Relaxed structures from a DFT study of these cases:
- Al on Ga's site with added F near the interface of amorphous SiO2 on amorphous InGaZnO4 (model 2)
- Al on Ga's site near the interface of amorphous SiO2 on amorphous InGaZnO4 (model 2)

They can include metastable forms and reference structures, such as a clean host or a free molecule. Learned potentials proposed many of the starting structures, and made any amorphous part.

A periodic cell (AlFGa19In20O150Si35Zn20, charge +1), relaxed in HSE06:
246
Lattice="11 0 0 0 11 0 0 0 26.7144" pbc="T T T"
O 6.988 1.424 0.096
In 8.437 5.763 0.098
O 3.574 9.035 0.097
Zn 9.032 1.141 0.176
O 7.292 3.917 0.501
Zn 10.731 3.494 0.623
O 6.712 6.874 0.649
Zn 5.87 0.116 0.839
O 6.801 9.454 0.827
O 9.782 10.511 0.902
Ga 2.583 10.497 1.06
Zn 2.701 7.545 1.189
O 9.829 7.755 1.215
Zn 2.36 2.562 1.702
O 3.969 6.239 1.71
O 4.254 0.027 1.774
O 9.528 2.365 1.773
O 1.515 9.15 1.793
O 1.639 0.834 2.113
O 0.999 4.049 2.059
O 9.044 5.336 2.143
In 8.554 9.179 2.088
Zn 10.585 0.711 2.371
Zn 10.707 6.528 2.403
In 5.777 6.585 2.506
In 7.925 3.471 2.569
O 3.531 3.321 2.964
O 1.528 6.821 2.983
In 2.884 5.24 3.203
O 7.483 7.697 3.226
O 6.655 1.989 3.325
Ga 4.593 10.324 3.467
O 9.028 10.716 3.461
O 6.699 4.982 3.565
Ga 1.687 8.578 3.608
In 0.063 3.587 3.832
O 3.573 8.82 3.773
O 6.369 10.209 3.808
Ga 8.406 6.074 3.912
Zn 4.872 2.42 3.98
Zn 1.917 0.755 4.136
Ga 7.508 0.619 4.2
O 0.2 1.609 4.271
O 4.487 6.259 4.423
O 10.123 6.651 4.395
O 3.837 0.656 4.494
O 9.15 3.955 4.451
O 0.942 9.949 4.616
Zn 6.973 8.643 4.993
Zn 10.137 0.059 5.142
O 1.592 4.6 5.114
Ga 5.772 5.142 5.358
Ga 3.827 7.749 5.394
O 7.321 6.599 5.485
O 8.56 1.188 5.62
O 4.619 3.616 5.579
O 1.891 7.764 5.619
In 0.38 6.299 6.041
O 5.23 8.77 6.031
Ga 2.849 3.628 6.168
O 8.29 9.479 6.179
In 9.035 3.068 6.389
O 6.049 0.995 6.465
O 2.454 1.814 6.455
O 7.123 4.25 6.535
Ga 1.142 9.444 6.467
In 4.142 0.323 6.589
Ga 8.049 5.81 6.93
O 0.063 10.942 6.92
O 9.765 5.255 7.036
O 3.834 6.551 7.009
O 5.18 6.023 7.127
Zn 7.708 0.225 7.237
O 2.764 9.875 7.26
Zn 6.176 2.722 7.378
O 10.847 2.933 7.444
Ga 0.905 1.454 7.475
O 10.861 8.295 7.457
Zn 5.86 7.839 7.612
Ga 9.033 8.728 7.637
O 2.841 4.108 7.94
O 8.065 2.174 8.128
O 8.008 7.16 8.216
O 1.061 6.086 8.257
Ga 2.904 5.899 8.516
Zn 10.916 4.506 8.6
O 4.279 0.694 8.727
O 8.303 9.94 8.847
Zn 3.275 2.502 8.926
O 5.509 3.079 9.119
O 5.38 8.782 9.145
O 1.594 1.474 9.194
Ga 0.613 7.826 9.244
In 3.515 9.738 9.224
F 6.811 5.241 9.526
O 2.533 7.78 9.578
Ga 8.504 2.666 9.817
Ga 8.579 6.186 9.831
O 4.09 5.754 9.929
O 9.33 4.425 10.042
O 10.133 7.191 10.123
O 0.439 9.578 10.089
Zn 9.732 10.526 10.054
Al 5.28 4.453 10.226
O 9.844 1.476 10.262
In 5.248 1.388 10.467
In 6.884 8.996 10.502
Ga 0.557 1.988 10.587
O 3.869 3.088 10.83
O 0.918 3.805 10.894
O 3.434 10.628 11.118
O 7.303 2.206 11.167
Ga 3.627 7.128 11.203
O 7.782 7.14 11.192
O 6.032 10.718 11.407
O 8.627 9.769 11.604
Ga 2.583 3.988 11.732
In 1.507 10.139 11.777
O 5.752 4.755 11.921
O 5.24 7.927 11.93
Zn 10.462 4.673 11.957
O 0.894 1.134 12.158
O 2.861 5.746 12.308
In 9.573 7.99 12.257
O 2.647 8.315 12.32
In 7.603 0.479 12.5
O 10.722 6.365 12.731
Zn 6.845 3.425 12.773
In 6.614 6.43 12.819
In 4.294 9.695 12.851
Zn 1.392 7.08 13.232
O 0.248 9.081 13.332
O 6.156 1.835 13.544
O 2.537 3.438 13.467
O 10.303 3.487 13.636
O 8.062 4.754 13.553
O 8.1 7.597 13.842
O 2.377 10.512 13.841
O 8.978 0.76 13.886
In 0.902 2.119 13.956
In 3.426 5.1 14.304
O 5.518 10.495 14.265
O 5.224 6.246 14.455
Si 1.078 9.867 14.523
Si 9.136 4.111 14.613
Si 5.565 1.007 14.818
O 0.123 0.082 15.048
O 2.121 6.526 15.097
Si 9.481 0.003 15.185
O 4.118 1.594 15.253
O 8.907 9.518 15.332
Si 8.118 8.127 15.374
O 8.267 3.038 15.458
O 3.976 8.258 15.635
Si 5.251 7.265 15.75
O 1.608 2.506 15.776
O 9.827 5.037 15.763
O 6.56 8.165 15.828
O 1.384 8.92 15.782
O 6.555 1.174 16.099
Si 2.476 7.781 16.081
Si 3.133 2.455 16.177
O 3.833 4.031 16.19
O 9.136 0.796 16.535
Si 7.945 1.878 16.535
O 8.844 7.256 16.499
O 5.047 6.26 16.996
Si 9.38 5.864 17.091
Si 4.626 4.776 17.462
O 3.166 1.983 17.7
O 2.517 7.514 17.651
O 5.91 3.926 17.836
O 8.22 5.1 17.91
O 7.952 2.459 18.034
O 10.547 6.194 18.153
O 0.755 0.811 18.418
Si 7.377 3.875 18.525
O 3.642 4.842 18.707
Si 2.018 1.796 18.815
Si 2.555 7.933 19.215
O 9.878 9.8 19.233
O 1.401 3.209 19.285
O 2.973 9.47 19.445
Si 10.859 0.073 19.563
Si 10.839 6.564 19.713
O 1.112 7.544 19.793
O 2.895 1.095 19.981
O 3.63 7.069 20.031
O 7.33 3.926 20.125
Si 3.78 5.482 20.198
O 9.925 1.154 20.346
O 9.665 7.448 20.407
O 0.102 5.164 20.498
Si 2.557 10.616 20.522
Si 9.284 9.013 20.567
O 0.961 10.53 20.631
Si 1.241 4.019 20.676
O 5.23 5.285 20.802
O 7.694 9.083 20.916
O 2.623 4.779 21.063
Si 6.474 4.468 21.387
Si 9.395 0.601 21.782
O 0.968 2.896 21.802
O 9.816 9.99 21.803
O 7.776 0.556 21.881
O 3.205 10.48 21.963
O 5.864 3.232 22.222
Si 7.253 10.027 22.19
O 7.344 5.455 22.282
O 5.665 9.884 22.291
O 10.046 1.506 22.943
Si 4.417 10.611 22.993
Si 0.459 2.265 23.186
O 8.821 7.397 23.336
O 4.89 1.098 23.381
O 9.636 4.985 23.415
Si 8.278 5.877 23.525
Si 5.321 2.626 23.592
O 7.866 9.732 23.67
O 1.397 1.223 24.02
O 3.971 3.359 24.165
O 0.46 3.459 24.256
O 0.961 5.979 24.267
Si 8.894 8.665 24.335
O 3.905 9.913 24.345
Si 10.789 4.885 24.51
O 6.479 2.83 24.718
O 3.242 7.339 24.743
O 10.34 9.152 24.781
O 7.598 5.65 24.938
Si 2.094 6.365 25.347
Si 4.026 8.643 25.315
O 5.604 8.3 25.37
Si 1.241 1.273 25.644
Si 3.499 3.527 25.695
O 8.193 8.207 25.754
O 2.8 4.966 25.894
O 10.264 4.908 26.066
O 10.83 1.818 26.215
O 2.413 2.372 26.247
O 1.579 10.809 26.236
Si 6.4 2.901 26.337
O 1.359 7.159 26.546
Si 6.753 8.222 26.467
O 4.797 3.182 26.644
In 0.047 8.994 26.695

A periodic cell (AlFGa19In20O150Si35Zn20, net moment 1 μB), relaxed in HSE06:
246
Lattice="11 0 0 0 11 0 0 0 26.7144" pbc="T T T"
In 8.335 5.658 0.025
O 6.938 1.376 0.109
In 10.995 9.021 0.074
O 3.537 9.066 0.112
Zn 9.009 1.121 0.188
O 7.221 3.865 0.51
Zn 10.7 3.487 0.609
O 6.713 6.842 0.705
Zn 5.866 0.069 0.926
O 6.816 9.412 0.897
O 9.74 10.534 0.981
Ga 2.541 10.525 1.096
Zn 2.692 7.577 1.219
O 9.784 7.843 1.352
O 9.492 2.367 1.736
Zn 2.323 2.554 1.712
O 3.973 6.249 1.698
O 4.227 0.009 1.806
O 1.465 9.168 1.8
O 0.971 4.055 2.03
O 9.046 5.301 2.039
O 1.624 0.844 2.156
Zn 10.717 6.503 2.318
In 8.502 9.212 2.26
Zn 10.542 0.727 2.43
In 7.893 3.397 2.575
In 5.745 6.628 2.565
O 1.494 6.816 2.93
O 3.503 3.326 2.962
In 2.843 5.246 3.171
O 6.605 1.992 3.392
O 7.469 7.608 3.432
Ga 4.548 10.232 3.481
O 8.916 10.793 3.535
O 6.755 5.047 3.619
Ga 1.62 8.567 3.624
O 3.517 8.725 3.704
In 0.079 3.589 3.835
Ga 8.497 5.953 3.786
O 6.348 10.158 3.758
Zn 4.789 2.354 3.97
O 0.134 1.611 4.232
Zn 1.887 0.782 4.26
Ga 7.351 0.627 4.422
O 9.143 4.019 4.365
O 4.435 6.223 4.403
O 10.081 6.646 4.404
O 3.838 0.593 4.51
O 0.908 9.972 4.62
O 1.557 4.611 5.071
Zn 6.89 8.65 5.108
Zn 10.052 0.053 5.156
Ga 5.738 5.141 5.303
Ga 3.7 7.678 5.434
O 4.594 3.596 5.587
O 1.776 7.754 5.551
O 8.595 1.311 5.668
O 4.995 8.986 5.929
Ga 2.775 3.577 6.101
In 0.227 6.326 6.127
O 6.633 6.729 6.127
O 8.326 9.503 6.09
O 6.148 0.883 6.224
O 2.316 1.785 6.282
In 8.985 3.235 6.385
O 7.037 4.236 6.371
In 4.296 0.004 6.523
Ga 1.079 9.448 6.473
O 10.982 10.941 6.913
O 3.959 6.65 7.013
Zn 6.073 2.66 7.051
O 9.518 5.3 7.099
Zn 7.839 0.371 7.321
Ga 7.721 5.808 7.327
O 2.676 9.879 7.289
Ga 0.832 1.476 7.397
O 10.809 2.993 7.404
Zn 5.527 7.752 7.479
O 10.858 8.287 7.463
Ga 9.024 8.811 7.609
O 2.87 4.047 7.862
O 7.931 2.31 8.102
O 1.046 6.018 8.152
Ga 2.943 5.891 8.316
O 8.176 7.383 8.415
O 4.373 0.694 8.607
Zn 10.859 4.503 8.658
Zn 3.253 2.387 8.811
O 8.387 10.126 8.767
O 5.513 3.146 8.868
O 5.445 8.902 8.937
O 7.077 5.28 9.027
O 1.562 1.436 9.095
In 3.506 9.685 9.188
Ga 0.617 7.764 9.254
O 2.553 7.685 9.495
O 4.184 5.677 9.729
Ga 8.466 2.609 9.828
Al 5.611 4.673 9.775
Ga 8.632 6.121 9.891
O 9.381 4.312 10.143
O 0.519 9.518 10.078
Zn 9.814 10.484 10.056
O 9.859 1.454 10.225
O 10.29 6.971 10.233
In 6.939 8.821 10.371
Ga 0.577 1.968 10.534
In 5.162 1.133 10.575
O 3.913 2.866 10.651
O 0.999 3.767 10.832
O 7.174 1.875 10.918
Ga 3.644 7.025 11.032
O 3.525 10.597 11.05
O 7.857 7.013 11.322
F 6.157 4.605 11.386
O 5.309 7.728 11.545
O 8.692 9.642 11.505
O 6.047 10.429 11.493
Ga 2.713 3.895 11.604
In 1.613 10.097 11.776
Zn 10.536 4.669 11.938
O 0.962 1.089 12.085
O 2.956 5.666 12.147
O 2.735 8.256 12.206
In 7.643 0.398 12.37
In 9.6 7.898 12.354
O 10.812 6.306 12.863
In 4.483 9.38 12.852
In 6.575 6.504 12.962
Zn 1.495 7.082 13.205
O 0.298 9.033 13.305
O 2.628 3.402 13.356
O 6.168 1.748 13.462
O 8.25 4.8 13.502
O 10.42 3.442 13.65
Zn 6.713 3.538 13.553
O 8.935 0.647 13.841
O 2.433 10.408 13.813
In 1.033 2.095 13.881
O 5.545 4.975 13.904
O 8.094 7.696 13.967
O 5.136 7.623 14.139
In 3.564 5.106 14.2
O 5.478 10.437 14.299
Si 1.107 9.835 14.501
Si 9.271 4.135 14.582
Si 5.57 0.95 14.77
O 0.177 0.106 14.952
O 2.415 6.684 15.028
Si 9.544 0.012 15.154
O 4.171 1.621 15.239
O 8.237 3.093 15.352
Si 8.168 8.201 15.507
O 9.089 9.518 15.488
O 1.659 2.502 15.729
Si 5.251 7.791 15.735
O 9.935 4.975 15.819
O 1.327 8.907 15.796
O 6.606 1.163 16.016
O 6.681 8.409 16.135
Si 3.177 2.485 16.152
O 3.819 4.056 16.152
Si 2.511 7.872 16.163
O 3.945 8.645 16.152
O 9.225 0.911 16.449
Si 7.966 1.91 16.444
O 5.037 6.337 16.505
O 8.878 7.194 16.529
Si 9.487 5.844 17.121
Si 4.705 4.942 17.239
O 6.03 4.153 17.628
O 3.195 1.987 17.675
O 2.34 7.434 17.697
O 7.908 2.472 17.948
O 8.405 5.068 18.027
O 10.651 6.241 18.172
O 0.773 0.809 18.409
Si 7.395 3.904 18.459
O 3.815 5.031 18.563
Si 2.046 1.796 18.778
O 1.419 3.211 19.239
Si 2.516 7.949 19.22
O 9.912 9.792 19.248
O 2.909 9.502 19.389
Si 10.871 0.088 19.558
Si 10.871 6.574 19.748
O 1.129 7.561 19.933
O 2.916 1.109 19.964
O 3.667 7.15 20.003
O 7.219 3.854 20.053
Si 3.852 5.561 20.093
O 9.905 1.155 20.322
O 9.671 7.444 20.426
O 0.128 5.156 20.511
Si 2.559 10.634 20.501
Si 1.295 4.031 20.626
Si 9.309 9.015 20.583
O 0.964 10.596 20.66
O 5.258 5.362 20.794
O 2.691 4.801 20.909
O 7.72 9.093 20.94
Si 6.462 4.468 21.342
Si 9.417 0.614 21.778
O 1.065 2.922 21.785
O 9.835 10.002 21.818
O 7.802 0.561 21.932
O 3.233 10.438 21.925
O 5.83 3.28 22.232
O 7.415 5.425 22.188
Si 7.284 10.027 22.222
O 5.695 9.89 22.316
O 10.091 1.551 22.899
Si 4.42 10.601 22.98
Si 0.512 2.291 23.157
O 4.841 1.113 23.329
O 9.647 4.968 23.396
O 8.827 7.373 23.353
Si 8.281 5.845 23.477
Si 5.279 2.633 23.581
O 7.879 9.706 23.705
O 1.407 1.228 24.014
O 3.933 3.362 24.168
O 0.507 3.484 24.231
O 0.945 6.008 24.29
O 3.921 9.905 24.339
Si 8.889 8.625 24.376
Si 10.794 4.888 24.499
O 6.431 2.783 24.724
O 3.224 7.353 24.788
O 7.537 5.584 24.856
O 10.319 9.123 24.853
Si 4.015 8.659 25.347
Si 2.07 6.381 25.387
O 5.592 8.304 25.447
Si 1.205 1.276 25.636
Si 3.454 3.523 25.698
O 8.175 8.122 25.775
O 2.777 4.971 25.906
O 10.222 4.894 26.038
O 10.779 1.822 26.166
O 2.36 2.384 26.247
Si 6.338 2.838 26.343
O 1.544 10.827 26.256
Si 6.756 8.196 26.528
O 4.744 3.147 26.646
O 1.326 7.149 26.593

A periodic cell (AlFGa19In20O150Si35Zn20, net moment 1 μB), relaxed in HSE06:
246
Lattice="11 0 0 0 11 0 0 0 26.7144" pbc="T T T"
O 6.941 1.396 0.13
In 8.344 5.686 0.091
O 3.51 9.041 0.12
In 10.979 9.009 0.092
Zn 9.007 1.118 0.21
Zn 10.701 3.484 0.629
O 7.205 3.888 0.558
O 6.702 6.856 0.757
Zn 5.869 0.097 0.948
O 6.791 9.422 0.925
O 9.73 10.522 0.999
Ga 2.534 10.508 1.104
Zn 2.675 7.55 1.234
O 9.741 7.818 1.347
O 3.96 6.226 1.735
O 9.485 2.367 1.752
Zn 2.336 2.541 1.753
O 1.453 9.154 1.812
O 4.224 10.991 1.807
O 0.98 4.039 2.045
O 9.039 5.292 2.091
O 1.634 0.829 2.164
In 8.475 9.196 2.285
Zn 10.55 0.714 2.428
Zn 10.688 6.535 2.381
In 7.878 3.381 2.604
In 5.722 6.606 2.621
O 3.487 3.304 3.038
O 1.482 6.817 2.951
In 2.821 5.233 3.202
O 6.596 1.967 3.406
O 7.446 7.582 3.478
Ga 4.549 10.213 3.475
Ga 1.65 8.568 3.64
O 8.909 10.763 3.554
O 6.734 5.021 3.675
O 3.538 8.698 3.719
In 0.05 3.585 3.835
Ga 8.476 5.928 3.84
O 6.342 10.134 3.797
Zn 4.799 2.345 4.053
O 0.12 1.604 4.201
Zn 1.901 0.808 4.295
O 9.12 4.005 4.396
O 10.056 6.662 4.423
O 3.859 0.563 4.533
Ga 7.344 0.61 4.45
O 4.41 6.186 4.468
O 0.931 9.976 4.628
Zn 10.087 0.055 5.136
O 1.51 4.639 5.073
Zn 6.868 8.596 5.15
Ga 5.73 5.095 5.372
Ga 3.695 7.622 5.507
O 1.786 7.755 5.572
O 8.625 1.274 5.67
O 4.565 3.59 5.652
O 5.007 8.908 5.963
Ga 2.735 3.591 6.082
In 0.228 6.337 6.131
O 8.288 9.47 6.133
O 6.184 0.902 6.236
O 2.242 1.813 6.2
O 6.613 6.633 6.219
In 8.965 3.179 6.404
O 7.02 4.147 6.45
Ga 1.101 9.465 6.476
In 4.392 10.927 6.504
O 10.983 10.936 6.915
O 9.557 5.264 7.076
O 3.908 6.643 7.137
Zn 7.861 0.306 7.304
Zn 6.072 2.634 7.307
O 2.7 9.911 7.293
Ga 0.835 1.475 7.388
O 10.783 2.968 7.428
Ga 7.735 5.69 7.399
O 10.876 8.296 7.453
Zn 5.516 7.718 7.589
Ga 9.037 8.743 7.605
O 2.721 4.05 7.847
O 7.912 2.195 8.16
O 1.053 6.108 8.223
Ga 2.914 5.838 8.425
O 8.209 7.286 8.383
O 4.44 0.799 8.507
Zn 10.958 4.51 8.605
Zn 3.28 2.437 8.762
O 8.408 10.051 8.79
O 5.502 9.153 8.857
O 1.606 1.449 9.067
O 5.339 3.299 9.117
O 7.409 4.898 9.155
In 3.538 9.781 9.187
F 5.673 6.576 9.337
Ga 0.676 7.838 9.254
O 2.626 7.781 9.612
Ga 8.545 2.84 9.763
Al 5.685 4.904 9.903
Ga 8.75 6.147 9.868
O 0.519 9.608 10.024
Zn 9.831 10.625 10.005
O 9.902 1.584 10.111
O 3.752 5.378 10.081
O 9.626 4.405 10.188
In 5.448 1.359 10.292
O 10.323 7.133 10.254
In 6.994 8.955 10.274
Ga 0.623 2.088 10.464
O 3.852 2.679 10.723
O 1.139 3.852 10.816
O 3.474 10.693 11.02
O 7.345 2.195 11.07
Ga 3.594 7.167 11.2
O 7.871 7.159 11.166
O 6.112 10.667 11.298
Ga 2.887 4.202 11.423
O 8.716 9.78 11.509
O 5.921 4.851 11.669
In 1.552 10.196 11.729
O 5.257 7.929 11.792
Zn 10.693 4.751 11.928
O 0.868 1.165 12.019
In 9.649 8.014 12.241
O 2.708 8.434 12.348
In 7.658 0.446 12.422
O 2.872 5.878 12.374
Zn 6.891 3.463 12.622
In 4.405 9.754 12.699
O 10.783 6.401 12.85
In 6.67 6.478 12.757
O 2.833 3.453 13.168
Zn 1.446 7.172 13.272
O 0.304 9.162 13.299
O 6.219 1.884 13.457
O 8.102 4.725 13.53
O 10.428 3.518 13.582
In 1.147 2.214 13.726
O 8.15 7.611 13.814
O 2.382 10.699 13.776
O 8.95 0.692 13.887
O 5.581 10.537 14.161
In 3.443 5.094 14.257
O 5.279 6.262 14.393
Si 9.23 4.1 14.548
Si 1.136 9.97 14.478
Si 5.631 1.051 14.722
O 0.157 0.126 15.062
O 2.191 6.535 15.123
O 4.181 1.607 15.197
Si 9.53 10.981 15.175
O 8.404 3.01 15.427
Si 8.178 8.115 15.351
O 9.033 9.465 15.35
O 1.736 2.71 15.559
O 4.053 8.28 15.615
O 9.885 5.031 15.733
Si 5.317 7.277 15.69
O 1.501 8.983 15.7
O 6.612 8.198 15.778
O 6.594 1.216 16.023
Si 3.205 2.497 16.093
O 3.948 4.041 16.147
Si 2.551 7.823 16.052
O 9.14 0.739 16.537
Si 8.001 1.869 16.485
O 8.825 7.203 16.495
O 5.133 6.276 16.951
Si 9.426 5.833 17.065
Si 4.699 4.803 17.424
O 3.102 1.972 17.596
O 2.562 7.583 17.631
O 5.959 3.951 17.863
O 8.313 5.048 17.936
O 7.968 2.429 17.999
O 10.587 6.209 18.132
O 0.74 0.804 18.395
Si 7.431 3.842 18.527
O 3.666 4.865 18.636
Si 2.01 1.787 18.759
Si 2.595 7.941 19.203
O 9.893 9.784 19.25
O 1.404 3.196 19.256
O 3.014 9.47 19.476
Si 10.863 0.069 19.556
Si 10.874 6.563 19.693
O 1.151 7.54 19.779
O 2.919 1.097 19.91
O 3.667 7.057 20.008
O 7.369 3.866 20.136
Si 3.808 5.466 20.141
O 9.922 1.141 20.342
O 9.709 7.438 20.419
O 0.133 5.159 20.479
Si 2.581 10.64 20.512
Si 1.263 4.006 20.65
Si 9.312 8.998 20.589
O 0.984 10.556 20.62
O 5.257 5.234 20.739
O 2.658 4.754 21.01
O 7.723 9.055 20.954
Si 6.489 4.435 21.373
Si 9.407 0.591 21.785
O 0.993 2.892 21.79
O 9.843 9.985 21.82
O 7.79 0.532 21.902
O 3.224 10.544 21.96
O 5.865 3.23 22.249
Si 7.266 10.005 22.218
O 7.334 5.454 22.261
O 5.674 9.876 22.299
O 10.052 1.521 22.928
Si 4.428 10.604 23.009
Si 0.468 2.273 23.179
O 4.907 1.085 23.416
O 9.601 4.967 23.422
O 8.8 7.378 23.383
Si 8.244 5.857 23.53
Si 5.311 2.623 23.618
O 7.86 9.711 23.705
O 1.382 1.223 24.027
O 3.95 3.346 24.177
O 0.463 3.476 24.238
O 0.916 5.995 24.3
O 3.911 9.873 24.339
Si 8.862 8.635 24.4
Si 10.758 4.882 24.518
O 6.455 2.824 24.758
O 3.203 7.334 24.789
O 7.529 5.61 24.925
O 10.297 9.128 24.871
Si 2.048 6.365 25.392
Si 3.996 8.635 25.359
O 5.571 8.28 25.474
Si 1.201 1.266 25.653
Si 3.452 3.511 25.704
O 8.145 8.153 25.8
O 2.763 4.955 25.901
O 10.205 4.888 26.061
O 10.779 1.816 26.19
O 2.363 2.369 26.25
O 1.537 10.814 26.263
Si 6.34 2.862 26.376
O 1.311 7.133 26.602
Si 6.73 8.198 26.563
O 4.739 3.149 26.663

A periodic cell (AlFGa19In20O150Si35Zn20, charge -1), relaxed in HSE06:
246
Lattice="11 0 0 0 11 0 0 0 26.7144" pbc="T T T"
In 8.346 5.665 0.041
O 6.942 1.378 0.106
In 0.002 9.021 0.075
O 3.532 9.063 0.114
Zn 9.014 1.118 0.19
O 7.222 3.872 0.51
Zn 10.701 3.485 0.614
O 6.724 6.854 0.712
O 6.83 9.425 0.9
Zn 5.889 0.091 0.981
O 9.751 10.531 0.973
Ga 2.545 10.527 1.105
Zn 2.691 7.572 1.232
O 9.782 7.834 1.337
O 9.483 2.362 1.721
Zn 2.325 2.556 1.734
O 3.985 6.25 1.693
O 4.232 0 1.815
O 1.461 9.17 1.8
O 0.97 4.05 2.024
O 9.054 5.299 2.038
O 1.634 0.843 2.155
Zn 10.722 6.512 2.33
In 8.514 9.209 2.268
Zn 10.55 0.729 2.433
In 7.894 3.392 2.584
In 5.75 6.63 2.579
O 3.536 3.339 2.933
O 1.51 6.821 2.916
In 2.868 5.252 3.19
O 6.599 1.982 3.376
O 7.481 7.608 3.433
Ga 4.555 10.238 3.499
O 8.928 10.79 3.529
O 6.762 5.043 3.621
Ga 1.625 8.572 3.633
O 3.52 8.734 3.701
In 0.091 3.607 3.844
Ga 8.502 5.946 3.793
O 6.361 10.165 3.751
Zn 4.792 2.371 4.008
O 0.139 1.624 4.203
Zn 1.902 0.809 4.306
Ga 7.35 0.638 4.437
O 9.146 4.024 4.355
O 4.457 6.245 4.396
O 10.091 6.654 4.387
O 3.863 0.597 4.531
O 0.917 9.987 4.621
Zn 10.079 0.065 5.149
O 1.558 4.639 5.053
Zn 6.9 8.651 5.11
Ga 5.739 5.12 5.317
Ga 3.707 7.69 5.436
O 1.779 7.759 5.532
O 8.626 1.316 5.638
O 4.552 3.644 5.554
O 5.022 8.983 5.918
Ga 2.764 3.604 6.117
In 0.231 6.342 6.127
O 6.646 6.706 6.117
O 8.339 9.507 6.089
O 6.187 0.91 6.239
O 2.303 1.809 6.229
In 9.01 3.228 6.383
O 7.041 4.202 6.382
In 4.342 0.007 6.55
Ga 1.095 9.469 6.481
O 0.009 10.969 6.913
O 3.952 6.649 7.001
O 9.534 5.3 7.06
Zn 7.892 0.368 7.309
Zn 6.168 2.643 7.252
Ga 7.739 5.787 7.315
O 2.706 9.849 7.274
Ga 0.874 1.5 7.411
O 10.854 3.02 7.372
O 10.867 8.305 7.449
Zn 5.54 7.718 7.467
Ga 9.035 8.804 7.604
O 2.772 4.091 7.866
O 8.06 2.267 8.101
O 1.026 6.059 8.166
Ga 2.941 5.918 8.331
O 8.2 7.366 8.39
O 4.388 0.612 8.608
Zn 10.904 4.497 8.649
O 8.399 10.11 8.771
Zn 3.335 2.504 8.888
O 5.353 3.086 8.913
O 5.46 8.849 8.926
O 7.108 5.262 9.013
O 1.627 1.473 9.085
In 3.541 9.686 9.197
Ga 0.62 7.77 9.256
O 2.562 7.667 9.497
Al 5.624 4.613 9.693
O 4.213 5.671 9.717
Ga 8.555 2.619 9.822
Ga 8.634 6.128 9.884
O 9.425 4.336 10.123
O 0.524 9.523 10.064
Zn 9.825 10.492 10.058
O 9.932 1.45 10.223
O 10.271 7.023 10.251
In 6.949 8.86 10.349
In 5.247 1.277 10.474
Ga 0.661 1.95 10.553
O 3.719 2.654 10.859
O 0.992 3.758 10.894
O 7.264 1.97 10.958
Ga 3.65 7.004 11.032
O 3.508 10.51 11.083
F 6.118 4.565 11.343
O 7.838 7.016 11.311
O 6.06 10.521 11.38
O 5.298 7.773 11.549
O 8.69 9.647 11.51
Ga 2.692 3.854 11.71
In 1.597 10.068 11.784
Zn 10.527 4.634 11.965
O 0.96 1.065 12.123
O 2.988 5.644 12.161
O 2.7 8.206 12.216
In 9.593 7.885 12.339
In 7.639 0.411 12.353
In 4.444 9.418 12.793
O 10.789 6.283 12.874
In 6.54 6.543 12.941
Zn 1.48 7.04 13.194
O 0.266 9.019 13.313
O 6.174 1.764 13.442
Zn 6.697 3.556 13.369
O 2.549 3.475 13.49
O 8.255 4.756 13.488
O 10.403 3.391 13.672
O 2.409 10.378 13.839
O 8.866 0.583 13.892
In 1.024 2.071 13.924
O 5.559 4.985 13.876
O 8.075 7.68 13.971
O 5.09 7.623 14.136
In 3.588 5.152 14.222
O 5.474 10.446 14.235
Si 1.075 9.813 14.51
Si 9.254 4.098 14.589
Si 5.566 0.956 14.73
O 0.142 0.082 14.97
O 2.394 6.683 15.051
O 4.166 1.617 15.211
Si 9.513 10.963 15.188
O 8.256 3.073 15.406
Si 8.138 8.17 15.515
O 9.102 9.455 15.539
Si 5.219 7.805 15.724
O 1.651 2.426 15.792
O 9.935 4.976 15.799
O 1.29 8.896 15.818
O 6.583 1.139 15.997
Si 3.187 2.471 16.148
O 6.647 8.428 16.121
O 3.831 4.045 16.161
Si 2.489 7.876 16.171
O 3.92 8.658 16.163
O 9.185 0.855 16.489
Si 7.941 1.873 16.452
O 5.011 6.344 16.496
O 8.77 7.127 16.555
Si 9.482 5.813 17.114
Si 4.709 4.946 17.238
O 6.057 4.204 17.636
O 3.246 1.981 17.681
O 2.339 7.433 17.71
O 7.835 2.411 17.968
O 8.483 4.975 18.061
O 10.649 6.272 18.145
O 0.801 0.799 18.404
Si 7.4 3.87 18.467
O 3.823 5.03 18.568
Si 2.077 1.79 18.763
O 1.44 3.203 19.224
Si 2.518 7.947 19.228
O 9.933 9.788 19.241
O 2.917 9.499 19.402
Si 10.89 0.087 19.549
Si 10.871 6.575 19.725
O 1.129 7.56 19.938
O 2.934 1.108 19.965
O 3.668 7.147 20.014
O 7.214 3.84 20.064
Si 3.856 5.558 20.096
O 9.916 1.153 20.307
O 9.672 7.44 20.414
O 0.131 5.148 20.474
Si 2.569 10.637 20.506
Si 1.298 4.024 20.608
Si 9.318 9.014 20.572
O 0.974 10.604 20.665
O 5.258 5.359 20.806
O 2.689 4.798 20.907
O 7.728 9.096 20.928
Si 6.462 4.461 21.349
Si 9.426 0.615 21.762
O 1.061 2.919 21.77
O 9.842 10.002 21.807
O 7.81 0.563 21.913
O 3.242 10.444 21.931
O 5.828 3.272 22.235
O 7.414 5.418 22.197
Si 7.293 10.029 22.212
O 5.704 9.892 22.309
O 10.095 1.552 22.885
Si 4.431 10.598 22.986
Si 0.516 2.291 23.148
O 4.857 1.107 23.342
O 8.818 7.38 23.346
O 9.656 4.98 23.391
Si 8.285 5.848 23.481
Si 5.285 2.631 23.59
O 7.892 9.716 23.694
O 1.408 1.228 24.005
O 3.937 3.359 24.168
O 0.511 3.488 24.215
O 0.955 6.008 24.287
O 3.929 9.896 24.337
Si 8.892 8.63 24.373
Si 10.8 4.891 24.497
O 6.44 2.79 24.726
O 3.234 7.35 24.785
O 10.327 9.116 24.846
O 7.552 5.589 24.865
Si 2.078 6.382 25.387
Si 4.02 8.656 25.355
O 5.597 8.306 25.455
Si 1.21 1.275 25.633
Si 3.457 3.52 25.7
O 8.173 8.136 25.768
O 2.783 4.97 25.901
O 10.228 4.891 26.032
O 10.781 1.823 26.152
O 2.362 2.383 26.236
Si 6.344 2.841 26.347
O 1.553 10.828 26.251
Si 6.763 8.207 26.537
O 4.749 3.144 26.641
O 1.333 7.151 26.588
